Relaxed structures: P6/mmm LaZn5(0001) on P21 Te2O5(001)

2 cells of LaZn5(0001) on 2 of Te2O5(001), with [11-20] along [100]; the film is strained by −0.1% and −0.7% in the plane and +0.4% along its normal. The learned potential PET-MAD placed the film on the substrate, for up to three pairs of terminations. DFT then relaxed up to 6 Å on each side of the interface, with the rest of the substrate held and the rest of the film rigid, and the same atoms of each slab alone.

The interface (6 La, 60 O, 24 Te and 30 Zn atoms), relaxed in r2SCAN+rVV10:
120
Lattice="0 5.3706 0 -9.3615 0 0 0 0 50.4" pbc="T T F"
O -7.599 0.84 7.63
O -2.918 0.84 7.63
Te -9.09 1.297 8.515
Te -4.409 1.297 8.515
O -8.411 2.681 9.743
O -3.73 2.681 9.743
O -8.939 5.297 9.897
O -4.258 5.297 9.897
O -6.363 1.237 10.715
O -1.682 1.237 10.715
O -6.292 3.908 10.752
O -1.611 3.908 10.752
Te -7.532 2.623 11.427
Te -2.852 2.623 11.427
Te -5.209 5.284 11.575
Te -0.529 5.284 11.575
O -8.628 3.983 12.247
O -3.947 3.983 12.247
O -8.686 1.296 12.272
O -4.005 1.296 12.272
O -6.567 2.541 13.087
O -1.886 2.541 13.087
O -6.036 5.239 13.268
O -1.356 5.239 13.268
Te -7.012 1.25 14.448
Te -2.331 1.25 14.448
O -5.369 1.565 15.284
O -0.688 1.565 15.284
O -7.709 2.97 15.382
O -3.029 2.97 15.382
Te -9.352 3.286 16.218
Te -4.672 3.286 16.218
O -8.377 4.667 17.398
O -3.696 4.667 17.398
O -8.923 2.013 17.581
O -4.242 2.013 17.581
O -6.311 0.617 18.419
O -1.63 0.617 18.419
O -6.297 3.296 18.381
O -1.616 3.296 18.381
Te -7.526 4.66 19.05
Te -2.845 4.66 19.05
Te -5.186 1.944 19.243
Te -0.505 1.944 19.243
O -8.651 0.617 19.874
O -3.97 0.617 19.874
O -8.637 3.308 19.912
O -3.957 3.308 19.912
O -6.583 4.591 20.713
O -1.902 4.591 20.713
O -6.036 1.937 20.895
O -1.356 1.937 20.895
Te -7.012 3.318 22.075
Te -2.331 3.318 22.075
O -5.369 3.634 22.912
O -0.688 3.634 22.912
O -7.709 5.039 23.009
O -3.029 5.039 23.009
Te -9.352 5.354 23.845
Te -4.672 5.354 23.845
O -8.444 1.306 25.089
O -3.801 1.336 25.123
O -9.044 4.026 25.181
O -4.297 4.06 25.23
O -1.677 0.083 26.031
O -6.472 2.758 25.995
O -6.273 0.06 26.053
O -1.891 2.751 26.102
Te -7.556 1.318 26.737
Te -2.975 1.322 26.804
Te -0.672 4.031 26.805
Te -5.281 3.978 26.891
O -8.92 2.612 27.411
O -8.688 5.238 27.537
O -4.165 2.577 27.617
O -3.949 5.243 27.609
O -6.955 1.574 28.447
O -1.96 1.273 28.5
O -6.155 4.149 28.499
O -1.297 3.992 28.593
La -8.087 3.522 29.496
Te -2.217 5.329 29.926
Te -6.489 0.678 30.885
O -0.581 4.945 30.85
O -2.352 1.546 31.16
La -4.176 1.916 32.544
Zn -0.927 1.942 32.572
Zn -7.69 2.221 32.736
Zn -6.4 4.443 32.836
Zn -0.713 4.509 32.857
Zn -4.283 4.581 34.548
Zn -2.084 0.502 34.588
Zn -8.98 1.115 34.568
Zn -2.087 3.16 34.598
Zn -6.508 0.571 34.799
Zn -6.399 3.086 34.824
Zn -1.107 1.722 36.685
Zn -2.68 4.553 36.729
Zn -7.427 1.726 36.81
La -4.234 1.873 36.843
Zn -5.808 4.558 36.816
La -8.954 4.387 36.874
Zn -6.595 0.456 38.895
Zn -1.917 0.455 38.896
Zn -8.937 1.795 38.899
Zn -6.598 3.14 38.896
Zn -1.914 3.141 38.895
Zn -4.256 4.48 38.899
Zn -7.369 1.796 40.954
La -4.254 1.799 41.025
Zn -1.143 1.799 40.952
La -8.935 4.484 41.025
Zn -5.824 4.485 40.952
Zn -2.688 4.481 40.954
Zn -6.597 0.454 43.135
Zn -1.918 0.452 43.133
Zn -8.941 1.801 43.127
Zn -6.598 3.137 43.133
Zn -1.916 3.139 43.135
Zn -4.26 4.486 43.127

The strained slab of P6/mmm LaZn5(0001) alone (6 La and 30 Zn atoms), relaxed in r2SCAN+rVV10:
36
Lattice="0 5.3706 0 -9.3615 0 0 0 0 24" pbc="T T F"
Zn -7.362 1.752 6.691
Zn -1.11 1.752 6.691
Zn -5.79 4.438 6.691
Zn -2.681 4.438 6.691
La -4.236 1.752 6.78
La -8.916 4.438 6.78
Zn -6.576 0.41 8.814
Zn -1.895 0.41 8.814
Zn -8.916 1.752 8.827
Zn -6.576 3.095 8.814
Zn -1.895 3.095 8.814
Zn -4.236 4.438 8.827
Zn -7.335 1.752 10.924
La -4.236 1.752 10.874
Zn -1.137 1.752 10.924
La -8.917 4.437 10.874
Zn -5.818 4.437 10.924
Zn -2.654 4.438 10.924
Zn -6.575 0.41 13.023
Zn -1.897 0.409 13.024
Zn -8.917 1.75 13.027
Zn -6.578 3.095 13.024
Zn -1.894 3.096 13.023
Zn -4.236 4.435 13.027
Zn -7.35 1.75 15.082
Zn -1.124 1.754 15.08
Zn -5.804 4.439 15.08
Zn -2.669 4.436 15.082
La -4.235 1.753 15.153
La -8.915 4.439 15.153
Zn -6.577 0.408 17.262
Zn -1.898 0.406 17.261
Zn -8.921 1.756 17.255
Zn -6.579 3.091 17.261
Zn -1.897 3.093 17.262
Zn -4.24 4.441 17.255

The interface (6 La, 60 O, 24 Te and 30 Zn atoms), relaxed in r2SCAN+rVV10:
120
Lattice="0 5.3706 0 -9.3615 0 0 0 0 48" pbc="T T F"
O -7.599 0.84 6.507
O -2.918 0.84 6.507
Te -9.09 1.297 7.393
Te -4.409 1.297 7.393
O -8.411 2.681 8.621
O -3.73 2.681 8.621
O -8.939 5.297 8.775
O -4.258 5.297 8.775
O -6.363 1.237 9.592
O -1.682 1.237 9.592
O -6.292 3.908 9.629
O -1.611 3.908 9.629
Te -7.532 2.623 10.305
Te -2.852 2.623 10.305
Te -5.209 5.284 10.453
Te -0.529 5.284 10.453
O -8.686 1.296 11.149
O -4.005 1.296 11.149
O -8.628 3.983 11.124
O -3.947 3.983 11.124
O -6.567 2.541 11.965
O -1.886 2.541 11.965
O -6.036 5.239 12.146
O -1.356 5.239 12.146
Te -7.012 1.25 13.326
Te -2.331 1.25 13.326
O -5.369 1.565 14.162
O -0.688 1.565 14.162
O -7.709 2.97 14.259
O -3.029 2.97 14.259
Te -9.352 3.286 15.095
Te -4.672 3.286 15.095
O -8.377 4.667 16.275
O -3.696 4.667 16.275
O -8.923 2.013 16.458
O -4.242 2.013 16.458
O -6.311 0.617 17.297
O -1.63 0.617 17.297
O -6.297 3.296 17.259
O -1.616 3.296 17.259
Te -7.526 4.66 17.928
Te -2.845 4.66 17.928
Te -5.186 1.944 18.12
Te -0.505 1.944 18.12
O -8.651 0.617 18.751
O -3.97 0.617 18.751
O -8.637 3.308 18.789
O -3.957 3.308 18.789
O -6.583 4.591 19.59
O -1.902 4.591 19.59
O -6.036 1.937 19.773
O -1.356 1.937 19.773
Te -7.012 3.318 20.953
Te -2.331 3.318 20.953
O -5.369 3.634 21.789
O -0.688 3.634 21.789
O -7.709 5.039 21.886
O -3.029 5.039 21.886
Te -9.352 5.354 22.723
Te -4.672 5.354 22.723
O -8.399 1.399 23.858
O -3.764 1.32 24.017
O -9.004 4.105 24.134
O -4.224 4.051 24.059
O -6.286 2.655 24.835
O -6.358 5.33 24.851
O -1.689 2.631 24.951
O -1.701 5.34 24.964
Te -7.53 1.394 25.496
Te -2.888 1.324 25.693
Te -5.198 3.996 25.686
Te -0.631 3.968 25.814
O -8.638 0.015 26.367
O -8.627 2.697 26.352
O -4.044 2.705 26.443
O -4.131 0.006 26.473
O -6.689 1.225 27.266
O -6.207 3.874 27.32
O -2.052 1.287 27.387
O -1.246 4.015 27.522
Te -7.431 5.075 28.181
Te -2.997 0.112 28.938
O -6.037 0.029 29.542
O -1.383 0.281 30.112
Zn -0.056 1.728 30.49
Zn -4.964 1.517 30.631
Zn -2.815 2.971 30.553
Zn -0.192 4.152 30.705
Zn -5.068 4.097 30.796
Zn -7.41 0.3 31.065
La -2.651 0.135 32.638
Zn -1.214 2.806 32.779
La -7.426 2.889 32.835
Zn -9.03 0.208 32.917
Zn -5.712 0.193 32.879
Zn -4.25 2.779 32.873
Zn -7.386 0.163 34.913
Zn -5.047 1.495 34.939
Zn -0.418 1.516 34.933
Zn -2.722 2.854 34.923
Zn -5.05 4.191 34.92
Zn -0.428 4.19 34.91
Zn -8.978 0.157 37.019
Zn -5.851 0.153 37.019
La -2.734 0.158 37.01
La -7.414 2.843 37.01
Zn -4.298 2.842 37.019
Zn -1.17 2.838 37.019
Zn -7.414 0.155 39.127
Zn -5.078 1.503 39.12
Zn -0.397 1.501 39.123
Zn -2.733 2.84 39.127
Zn -5.078 4.186 39.123
Zn -0.397 4.188 39.12
Zn -8.98 0.158 41.217
Zn -5.843 0.162 41.221
La -2.732 0.159 41.214
La -7.413 2.844 41.214
Zn -4.299 2.843 41.217
Zn -1.162 2.847 41.221

The strained slab of P6/mmm LaZn5(0001) alone (6 La and 30 Zn atoms), relaxed in r2SCAN+rVV10:
36
Lattice="0 5.3706 0 -9.3615 0 0 0 0 24" pbc="T T F"
Zn -7.694 0.266 6.737
Zn -5.354 1.597 6.703
Zn -0.672 1.596 6.703
Zn -3.013 2.927 6.737
Zn -5.354 4.281 6.702
Zn -0.673 4.282 6.701
La -3.012 0.245 8.696
La -7.693 2.948 8.696
Zn -9.246 0.261 8.9
Zn -6.14 0.262 8.899
Zn -4.566 2.931 8.9
Zn -1.459 2.931 8.899
Zn -7.692 0.254 10.962
Zn -5.352 1.596 10.96
Zn -0.671 1.596 10.959
Zn -3.012 2.939 10.962
Zn -5.351 4.282 10.954
Zn -0.671 4.281 10.955
Zn -6.128 0.25 13.063
Zn -9.256 0.254 13.064
La -3.011 0.255 13.054
La -7.692 2.94 13.054
Zn -4.575 2.939 13.064
Zn -1.447 2.935 13.063
Zn -7.691 0.252 15.171
Zn -5.355 1.6 15.164
Zn -0.674 1.597 15.167
Zn -3.01 2.937 15.171
Zn -5.355 4.283 15.167
Zn -0.675 4.285 15.164
Zn -9.257 0.254 17.261
Zn -6.12 0.258 17.265
La -3.009 0.256 17.258
La -7.69 2.941 17.258
Zn -4.576 2.939 17.261
Zn -1.44 2.944 17.265
